Relaxed structures from a DFT study of CH2CHCHC adsorbed on Co/Si-terminated CoSi(100)

They can include metastable forms and reference structures, such as a clean host or a free molecule. Learned potentials proposed many of the starting structures, and made any amorphous part.

A slab (C4Co48H4Si48), relaxed in rev-vdW-DF2 with the first 48 atoms held:
104
Lattice="12.4992 0 0 -3.1248 9.3744 0 0 0 22.5" pbc="T T F"
Co 0 2.219 6
Co 6.25 2.219 6
Co 3.125 5.344 6
Co 9.374 5.344 6
Co 0 8.469 6
Co 6.25 8.469 6
Si 0.983 0 6.055
Si 7.232 0 6.055
Si 4.107 3.125 6.055
Si 10.357 3.125 6.055
Si 0.983 6.25 6.055
Si 7.232 6.25 6.055
Si 4.687 0.58 6.874
Si 10.937 0.58 6.874
Co 2.468 1.562 6.929
Co 8.718 1.562 6.929
Si 1.562 3.704 6.874
Si 7.812 3.704 6.874
Co -0.657 4.687 6.929
Co 5.593 4.687 6.929
Si -1.562 6.829 6.874
Si 4.687 6.829 6.874
Co 2.468 7.812 6.929
Co 8.718 7.812 6.929
Co 4.687 2.468 8.21
Co 10.937 2.468 8.21
Co 1.562 5.593 8.21
Co 7.812 5.593 8.21
Co -1.562 8.718 8.21
Co 4.687 8.718 8.21
Si 0.58 1.562 8.264
Si 6.829 1.562 8.264
Si 3.704 4.687 8.264
Si 9.954 4.687 8.264
Si 0.58 7.812 8.264
Si 6.829 7.812 8.264
Co 5.344 0 9.139
Co 11.594 0 9.139
Si 3.125 0.983 9.084
Si 9.374 0.983 9.084
Co 2.219 3.125 9.139
Co 8.469 3.125 9.139
Si 0 4.107 9.084
Si 6.25 4.107 9.084
Co -0.906 6.25 9.139
Co 5.344 6.25 9.139
Si 3.125 7.232 9.084
Si 9.374 7.232 9.084
Co 0.011 2.217 10.429
Co 6.267 2.213 10.434
Co 3.134 5.35 10.433
Co 9.376 5.333 10.424
Co 0.006 8.468 10.426
Co 6.27 8.458 10.409
Si 4.122 9.357 10.444
Si 0.982 0.004 10.491
Si 4.116 3.135 10.512
Si 10.358 3.129 10.491
Si 7.234 6.245 10.485
Si 0.977 6.256 10.505
Si 4.679 0.575 11.317
Si 10.951 0.574 11.294
Co 8.764 1.537 11.272
Co 2.493 1.551 11.301
Si 1.566 3.707 11.304
Si 7.8 3.699 11.335
Co -0.649 4.658 11.312
Co 5.596 4.68 11.338
Si -1.565 6.809 11.3
Si 4.684 6.83 11.281
Co 2.448 7.837 11.338
Co 8.733 7.782 11.307
Si 6.9 1.442 12.627
Co 10.967 2.49 12.62
Co 1.596 5.627 12.63
Co 7.86 5.63 12.616
Co -1.527 8.729 12.602
Co 4.73 8.743 12.569
Co 4.784 2.43 12.651
Si 0.605 1.566 12.848
Si 6.864 7.833 12.825
Si 9.949 4.634 12.854
Si 3.742 4.698 12.891
Si 0.594 7.796 12.881
Si 3.124 0.942 13.444
Co 2.218 3.086 13.413
Co -0.937 6.183 13.4
Co 5.272 6.351 13.434
Si 3.177 7.199 13.441
Co 8.476 9.328 13.39
Si 9.487 0.923 13.47
Co 8.412 2.999 13.468
Si 0.091 4.07 13.47
Si 9.465 7.189 13.473
Si 6.284 4.424 13.623
Co 2.195 9.315 13.644
C 6.446 2.685 14.114
C 5.724 1.833 15.016
H 7.205 0.273 15.421
C 6.14 0.517 15.413
H 4.811 2.234 15.476
C 2.048 8.919 15.742
H 1.042 9.22 16.041
H 2.369 7.948 16.122

A slab (C4Co48H4Si48), relaxed in rev-vdW-DF2 with the first 48 atoms held:
104
Lattice="12.4992 0 0 -3.1248 9.3744 0 0 0 22.5" pbc="T T F"
Co 0 2.219 6
Co 6.25 2.219 6
Co 3.125 5.344 6
Co 9.374 5.344 6
Co 0 8.469 6
Co 6.25 8.469 6
Si 0.983 0 6.055
Si 7.232 0 6.055
Si 4.107 3.125 6.055
Si 10.357 3.125 6.055
Si 0.983 6.25 6.055
Si 7.232 6.25 6.055
Si 4.687 0.58 6.874
Si 10.937 0.58 6.874
Co 2.468 1.562 6.929
Co 8.718 1.562 6.929
Si 1.562 3.704 6.874
Si 7.812 3.704 6.874
Co -0.657 4.687 6.929
Co 5.593 4.687 6.929
Si -1.562 6.829 6.874
Si 4.687 6.829 6.874
Co 2.468 7.812 6.929
Co 8.718 7.812 6.929
Co 4.687 2.468 8.21
Co 10.937 2.468 8.21
Co 1.562 5.593 8.21
Co 7.812 5.593 8.21
Co -1.562 8.718 8.21
Co 4.687 8.718 8.21
Si 0.58 1.562 8.264
Si 6.829 1.562 8.264
Si 3.704 4.687 8.264
Si 9.954 4.687 8.264
Si 0.58 7.812 8.264
Si 6.829 7.812 8.264
Co 5.344 0 9.139
Co 11.594 0 9.139
Si 3.125 0.983 9.084
Si 9.374 0.983 9.084
Co 2.219 3.125 9.139
Co 8.469 3.125 9.139
Si 0 4.107 9.084
Si 6.25 4.107 9.084
Co -0.906 6.25 9.139
Co 5.344 6.25 9.139
Si 3.125 7.232 9.084
Si 9.374 7.232 9.084
Co 0.023 2.212 10.412
Co 6.259 2.214 10.429
Co 3.124 5.339 10.431
Co 9.38 5.355 10.432
Co 0.031 8.456 10.411
Co 6.254 8.473 10.422
Si -2.12 9.34 10.439
Si 7.235 0.004 10.508
Si 4.109 3.13 10.492
Si 10.356 3.135 10.495
Si 0.982 6.24 10.502
Si 7.226 6.265 10.505
Si 10.929 0.548 11.309
Si 4.703 0.572 11.303
Co 2.52 1.534 11.268
Co 8.733 1.544 11.337
Si 1.544 3.695 11.33
Si 7.804 3.725 11.285
Co -0.65 4.668 11.336
Co 5.589 4.668 11.311
Si -1.559 6.812 11.3
Si 4.691 6.824 11.307
Co 2.489 7.783 11.315
Co 8.713 7.82 11.344
Si 0.648 1.438 12.575
Co 10.982 2.411 12.566
Co 4.705 2.494 12.628
Co 1.586 5.6 12.64
Co 7.841 5.663 12.627
Co -1.496 8.719 12.562
Co 4.747 8.74 12.634
Si 6.846 1.562 12.845
Si 0.621 7.803 12.843
Si 3.687 4.64 12.874
Si 9.975 4.716 12.866
Si 6.866 7.835 12.927
Co 8.438 3.137 13.338
Si 6.336 4.086 13.45
Co 5.315 6.197 13.406
Co -0.954 6.283 13.447
Co 2.217 9.327 13.406
Si 3.216 0.924 13.464
Co 2.112 3.021 13.456
Si 3.214 7.19 13.466
Si 9.453 7.223 13.508
Co 8.551 9.323 13.527
Si 9.42 0.976 13.565
Si -0.008 4.269 13.634
C 0.02 2.464 14.08
C -0.161 1.345 15.037
C 11.17 0.692 15.488
H 0.771 0.945 15.454
C 9.739 1.171 15.455
H 9.608 2.207 15.809
H 9.089 0.507 16.041
H 8.244 9.247 16.188

A slab (C4Co48H4Si48), relaxed in rev-vdW-DF2 with the first 48 atoms held:
104
Lattice="12.4992 0 0 -3.1248 9.3744 0 0 0 22.5" pbc="T T F"
Co 0 2.219 6
Co 6.25 2.219 6
Co 3.125 5.344 6
Co 9.374 5.344 6
Co 0 8.469 6
Co 6.25 8.469 6
Si 0.983 0 6.055
Si 7.232 0 6.055
Si 4.107 3.125 6.055
Si 10.357 3.125 6.055
Si 0.983 6.25 6.055
Si 7.232 6.25 6.055
Si 4.687 0.58 6.874
Si 10.937 0.58 6.874
Co 2.468 1.562 6.929
Co 8.718 1.562 6.929
Si 1.562 3.704 6.874
Si 7.812 3.704 6.874
Co -0.657 4.687 6.929
Co 5.593 4.687 6.929
Si -1.562 6.829 6.874
Si 4.687 6.829 6.874
Co 2.468 7.812 6.929
Co 8.718 7.812 6.929
Co 4.687 2.468 8.21
Co 10.937 2.468 8.21
Co 1.562 5.593 8.21
Co 7.812 5.593 8.21
Co -1.562 8.718 8.21
Co 4.687 8.718 8.21
Si 0.58 1.562 8.264
Si 6.829 1.562 8.264
Si 3.704 4.687 8.264
Si 9.954 4.687 8.264
Si 0.58 7.812 8.264
Si 6.829 7.812 8.264
Co 5.344 0 9.139
Co 11.594 0 9.139
Si 3.125 0.983 9.084
Si 9.374 0.983 9.084
Co 2.219 3.125 9.139
Co 8.469 3.125 9.139
Si 0 4.107 9.084
Si 6.25 4.107 9.084
Co -0.906 6.25 9.139
Co 5.344 6.25 9.139
Si 3.125 7.232 9.084
Si 9.374 7.232 9.084
Co 0.016 2.235 10.421
Co 6.267 2.215 10.42
Co 3.117 5.329 10.442
Co 9.391 5.339 10.429
Co 0.009 8.461 10.424
Co 6.259 8.466 10.421
Si 0.985 0.009 10.475
Si 7.231 0.003 10.489
Si 4.106 3.121 10.492
Si 10.358 3.137 10.494
Si 0.979 6.228 10.528
Si 7.235 6.249 10.484
Si 4.695 0.563 11.294
Si 10.942 0.561 11.296
Co 2.486 1.541 11.309
Co 8.738 1.543 11.311
Si 1.578 3.694 11.332
Si 7.816 3.695 11.303
Co 5.619 4.66 11.297
Si -1.558 6.835 11.316
Si 4.692 6.817 11.295
Co 2.477 7.76 11.321
Co 8.726 7.795 11.293
Co -0.63 4.7 11.364
Co 4.75 2.471 12.594
Co 10.95 2.45 12.607
Co 7.846 5.63 12.611
Co 4.735 8.743 12.594
Co -1.542 8.762 12.59
Si 0.622 1.535 12.822
Si 3.794 4.652 12.817
Si 9.935 4.714 12.83
Co 1.596 5.572 12.796
Si 0.569 7.837 12.784
Si 6.855 7.807 12.836
Si 6.867 1.545 12.858
Co 2.317 3.058 13.449
Co 8.455 3.082 13.41
Co 5.336 6.202 13.408
Si 9.44 7.231 13.447
Co 2.209 9.313 13.391
Co 8.448 9.33 13.423
Si 3.23 0.935 13.493
Si 9.444 0.935 13.478
Si -0.234 3.991 13.505
Si 6.345 4.07 13.476
Co -0.936 6.238 13.533
Si 3.246 7.216 13.467
C 1.315 4.255 14.468
C 1.411 5.536 15.041
C 0.241 6.39 15.319
H 2.348 5.833 15.54
C -1.056 5.913 15.597
H 0.474 7.43 15.575
H -1.215 4.862 15.854
H -1.762 6.605 16.062

A slab (C4Co48H4Si48), relaxed in rev-vdW-DF2 with the first 48 atoms held:
104
Lattice="12.4992 0 0 -3.1248 9.3744 0 0 0 22.5" pbc="T T F"
Co 0 2.219 6
Co 6.25 2.219 6
Co 3.125 5.344 6
Co 9.374 5.344 6
Co 0 8.469 6
Co 6.25 8.469 6
Si 0.983 0 6.055
Si 7.232 0 6.055
Si 4.107 3.125 6.055
Si 10.357 3.125 6.055
Si 0.983 6.25 6.055
Si 7.232 6.25 6.055
Si 4.687 0.58 6.874
Si 10.937 0.58 6.874
Co 2.468 1.562 6.929
Co 8.718 1.562 6.929
Si 1.562 3.704 6.874
Si 7.812 3.704 6.874
Co -0.657 4.687 6.929
Co 5.593 4.687 6.929
Si -1.562 6.829 6.874
Si 4.687 6.829 6.874
Co 2.468 7.812 6.929
Co 8.718 7.812 6.929
Co 4.687 2.468 8.21
Co 10.937 2.468 8.21
Co 1.562 5.593 8.21
Co 7.812 5.593 8.21
Co -1.562 8.718 8.21
Co 4.687 8.718 8.21
Si 0.58 1.562 8.264
Si 6.829 1.562 8.264
Si 3.704 4.687 8.264
Si 9.954 4.687 8.264
Si 0.58 7.812 8.264
Si 6.829 7.812 8.264
Co 5.344 0 9.139
Co 11.594 0 9.139
Si 3.125 0.983 9.084
Si 9.374 0.983 9.084
Co 2.219 3.125 9.139
Co 8.469 3.125 9.139
Si 0 4.107 9.084
Si 6.25 4.107 9.084
Co -0.906 6.25 9.139
Co 5.344 6.25 9.139
Si 3.125 7.232 9.084
Si 9.374 7.232 9.084
Co 0.021 2.208 10.409
Co 6.256 2.218 10.426
Si 10.372 3.107 10.444
Co 3.137 5.342 10.429
Co 9.392 5.338 10.434
Co 0.002 8.458 10.424
Co 6.259 8.474 10.434
Si 7.227 0.006 10.505
Si 4.107 3.129 10.491
Si 0.984 6.254 10.491
Si 7.241 6.26 10.511
Si -2.14 9.369 10.485
Si 4.685 0.559 11.301
Si 10.934 0.58 11.281
Co 2.483 1.532 11.307
Co 8.698 1.588 11.338
Si 1.577 3.698 11.294
Si 7.803 3.699 11.317
Co -0.609 4.662 11.271
Co 5.618 4.675 11.302
Si -1.574 6.824 11.335
Si 4.691 6.831 11.304
Co 2.476 7.782 11.312
Co 8.722 7.804 11.339
Co 4.723 2.479 12.602
Co 10.98 2.493 12.568
Si 10.025 4.567 12.624
Co 1.593 5.614 12.62
Co 7.908 5.554 12.649
Co -1.516 8.753 12.616
Co 4.721 8.752 12.631
Si 0.614 1.583 12.825
Si 3.731 4.691 12.848
Si 6.845 1.547 12.883
Si 0.574 7.759 12.854
Si 6.867 7.822 12.891
Co 11.522 0.1 13.434
Si 9.427 0.948 13.439
Co 2.227 3.078 13.39
Si 6.25 4.067 13.446
Co 5.344 6.21 13.414
Co 2.188 9.308 13.4
Si 3.216 0.939 13.473
Si 0.113 4.048 13.469
Co -0.962 6.123 13.469
Si 3.216 7.194 13.47
Co 8.448 3.067 13.647
Si 9.407 7.545 13.625
C 9.569 5.806 14.114
C 8.856 4.945 15.017
H 10.352 3.396 15.409
C 9.285 3.633 15.412
H 7.941 5.338 15.479
C 8.329 2.651 15.744
H 8.663 1.681 16.117
H 7.323 2.941 16.052

A slab (C4Co48H4Si48), relaxed in rev-vdW-DF2 with the first 48 atoms held:
104
Lattice="12.4992 0 0 -3.1248 9.3744 0 0 0 22.5" pbc="T T F"
Co 0 2.219 6
Co 6.25 2.219 6
Co 3.125 5.344 6
Co 9.374 5.344 6
Co 0 8.469 6
Co 6.25 8.469 6
Si 0.983 0 6.055
Si 7.232 0 6.055
Si 4.107 3.125 6.055
Si 10.357 3.125 6.055
Si 0.983 6.25 6.055
Si 7.232 6.25 6.055
Si 4.687 0.58 6.874
Si 10.937 0.58 6.874
Co 2.468 1.562 6.929
Co 8.718 1.562 6.929
Si 1.562 3.704 6.874
Si 7.812 3.704 6.874
Co -0.657 4.687 6.929
Co 5.593 4.687 6.929
Si -1.562 6.829 6.874
Si 4.687 6.829 6.874
Co 2.468 7.812 6.929
Co 8.718 7.812 6.929
Co 4.687 2.468 8.21
Co 10.937 2.468 8.21
Co 1.562 5.593 8.21
Co 7.812 5.593 8.21
Co -1.562 8.718 8.21
Co 4.687 8.718 8.21
Si 0.58 1.562 8.264
Si 6.829 1.562 8.264
Si 3.704 4.687 8.264
Si 9.954 4.687 8.264
Si 0.58 7.812 8.264
Si 6.829 7.812 8.264
Co 5.344 0 9.139
Co 11.594 0 9.139
Si 3.125 0.983 9.084
Si 9.374 0.983 9.084
Co 2.219 3.125 9.139
Co 8.469 3.125 9.139
Si 0 4.107 9.084
Si 6.25 4.107 9.084
Co -0.906 6.25 9.139
Co 5.344 6.25 9.139
Si 3.125 7.232 9.084
Si 9.374 7.232 9.084
Co 0.015 2.211 10.428
Co 6.232 2.208 10.448
Co 3.14 5.347 10.429
Co 9.382 5.339 10.416
Co 0.02 8.476 10.422
Co 6.273 8.463 10.42
Si 0.983 0.005 10.483
Si 7.239 0.001 10.481
Si 4.099 3.11 10.528
Si 10.359 3.123 10.487
Si 7.234 6.25 10.488
Si 0.987 6.262 10.476
Si 4.707 0.592 11.334
Si 10.947 0.571 11.305
Co 8.743 1.534 11.289
Si 1.549 3.707 11.287
Si 7.817 3.693 11.29
Co 5.603 4.641 11.33
Co -0.652 4.665 11.296
Si -1.561 6.805 11.293
Si 4.712 6.821 11.289
Co 2.478 7.825 11.334
Co 8.737 7.792 11.309
Co 2.488 1.552 11.357
Co 10.982 2.498 12.605
Co 1.593 5.623 12.588
Co 7.86 5.615 12.597
Co -1.558 8.695 12.591
Co 4.758 8.726 12.587
Si 6.903 1.512 12.804
Si 0.597 1.584 12.829
Co 4.693 2.454 12.814
Si 3.717 4.752 12.799
Si 0.629 7.731 12.818
Si 6.874 7.799 12.844
Si 9.984 4.673 12.854
Si 3.115 0.653 13.416
Co 8.459 3.07 13.39
Co -0.932 6.203 13.418
Co 5.352 6.196 13.403
Co 8.46 9.332 13.412
Si 9.466 0.955 13.477
Co 2.197 3.243 13.487
Si 0.062 4.112 13.495
Si 6.384 4.075 13.471
Si 3.247 7.186 13.463
Si 9.442 7.184 13.48
Co 2.28 9.269 13.537
C 3.395 2.138 14.44
C 4.667 2.247 15.036
C 5.504 1.063 15.316
H 4.95 3.178 15.549
H 6.543 1.269 15.6
C 1.856 9.151 15.566
H 0.79 9.023 15.778
H 2.506 8.419 16.048
